Relaxed point defects in MgSiP2 (I-42d)

Each is one defect in a periodic cell, named by the atoms that it adds and removes. Nearby atoms may have rearranged, and its site needn't be the most stable one. Unless it was free, the lattice is the bulk crystal's, which may come from another functional.

One interstitial H atom (HMg4P8Si4, net moment 1 μB), relaxed in r2SCAN with the lattice free:
17
Lattice="-5.7092 -0.048 0.0876 -5.7572 -5.8049 0.2125 -11.6689 -11.8303 11.0263" pbc="T T T"
H -9.15 -3.933 0.814
P -7.408 -7.275 1.595
P -10.055 -4.702 1.905
Si -8.703 -6.04 3.008
Mg -11.647 -8.845 3.145
P -7.244 -4.811 4.232
P -10.065 -7.255 4.354
Si -11.483 -6.01 5.592
Mg -14.365 -8.934 5.749
P -10.322 -10.298 6.931
P -12.669 -7.426 6.919
Si -11.462 -8.843 8.197
Mg -14.358 -11.709 8.322
P -15.841 -13.341 9.64
P -18.616 -15.816 9.762
Si -14.341 -14.5 10.822
Mg -11.715 -11.871 11.004
